Relaxed structures: In0.6875Ga0.3125As/In0.1875Al0.8125As0.5Sb0.5 on In0.75Al0.25As(001)

Each layer is strained to the substrate's lattice, and an alloy is one quasirandom cell.

A superlattice of the two layers (Al20As36Ga6In22Sb12), relaxed in r2SCAN:
96
Lattice="8.4584 0 0 0 8.4584 0 0 0 35.6915" pbc="T T T"
In 4.227 4.315 0.623
Ga 4.2 8.406 0.646
In 0.006 4.232 0.655
In 0.039 0.007 0.767
As 6.21 0.001 2.112
As 2.127 4.241 2.179
As 6.335 4.232 2.158
As 2.261 8.45 2.186
In 2.18 2.132 3.724
In 6.28 2.117 3.7
In 2.16 6.331 3.741
In 6.306 6.347 3.677
As 8.453 2.109 5.188
As 8.436 6.354 5.183
As 4.262 6.239 5.309
As 4.237 2.225 5.354
In 8.432 4.242 6.738
In 4.252 8.442 6.745
In 8.431 8.451 6.728
Ga 4.254 4.255 6.774
As 2.215 4.324 8.172
As 2.109 8.365 8.225
As 6.346 0.005 8.31
As 6.242 4.227 8.258
In 2.146 2.119 9.628
Ga 6.307 2.114 9.632
Ga 2.148 6.345 9.61
Ga 6.314 6.345 9.616
As 8.457 6.316 10.9
As 8.353 2.139 10.989
As 4.235 6.432 11.013
As 4.329 2.017 11.099
In 4.25 4.245 12.497
In 8.431 4.254 12.521
Ga 4.266 8.435 12.498
In 8.424 8.431 12.462
As 2.203 8.456 13.875
As 2.125 4.221 14.007
As 6.256 8.433 13.979
As 6.326 4.24 14.068
In 2.136 2.068 15.496
In 2.153 6.379 15.484
In 6.313 2.094 15.559
In 6.3 6.353 15.586
As 0.033 6.275 17.031
As 4.195 2.076 17.128
As 0.024 2.168 17.059
As 4.188 6.371 17.147
Al 0.104 4.238 18.413
Al 4.13 4.217 18.392
Al 4.2 0 18.499
In 0.011 8.433 18.533
As 2.143 4.241 19.853
Sb 6.321 4.227 19.868
As 6.216 8.44 19.932
As 2.227 8.445 19.974
Al 2.156 2.138 21.224
Al 6.295 2.002 21.326
Al 2.219 6.321 21.286
Al 6.204 6.434 21.357
Sb 8.454 6.303 22.74
Sb 0.027 2.142 22.781
As 4.197 6.373 22.799
Sb 4.19 2.082 22.904
Al 4.24 4.375 24.241
Al 8.421 4.241 24.358
Al 4.139 8.303 24.374
In 0.092 8.431 24.502
Sb 2.147 4.35 25.819
Sb 6.282 4.267 25.915
As 2.259 8.298 25.946
Sb 6.224 8.422 26.025
In 2.26 2.039 27.355
Al 6.182 2.149 27.501
Al 2.161 6.399 27.487
Al 6.326 6.311 27.597
As 0.052 6.28 28.831
Sb 8.416 2.198 28.909
As 4.204 6.355 28.934
As 4.275 2.109 29.037
Al 4.145 4.261 30.292
Al 4.237 8.434 30.345
Al 0.132 4.379 30.39
In 0 8.349 30.447
As 2.185 4.292 31.799
Sb 6.319 4.296 31.802
As 2.259 8.433 31.818
As 6.208 8.401 31.834
Al 2.166 2.119 33.084
Al 6.314 2.006 33.167
Al 2.274 6.381 33.23
Al 6.185 6.461 33.344
Sb 0.034 2.077 34.62
Sb 0.028 6.393 34.642
Sb 4.213 2.038 34.739
As 4.198 6.461 34.797
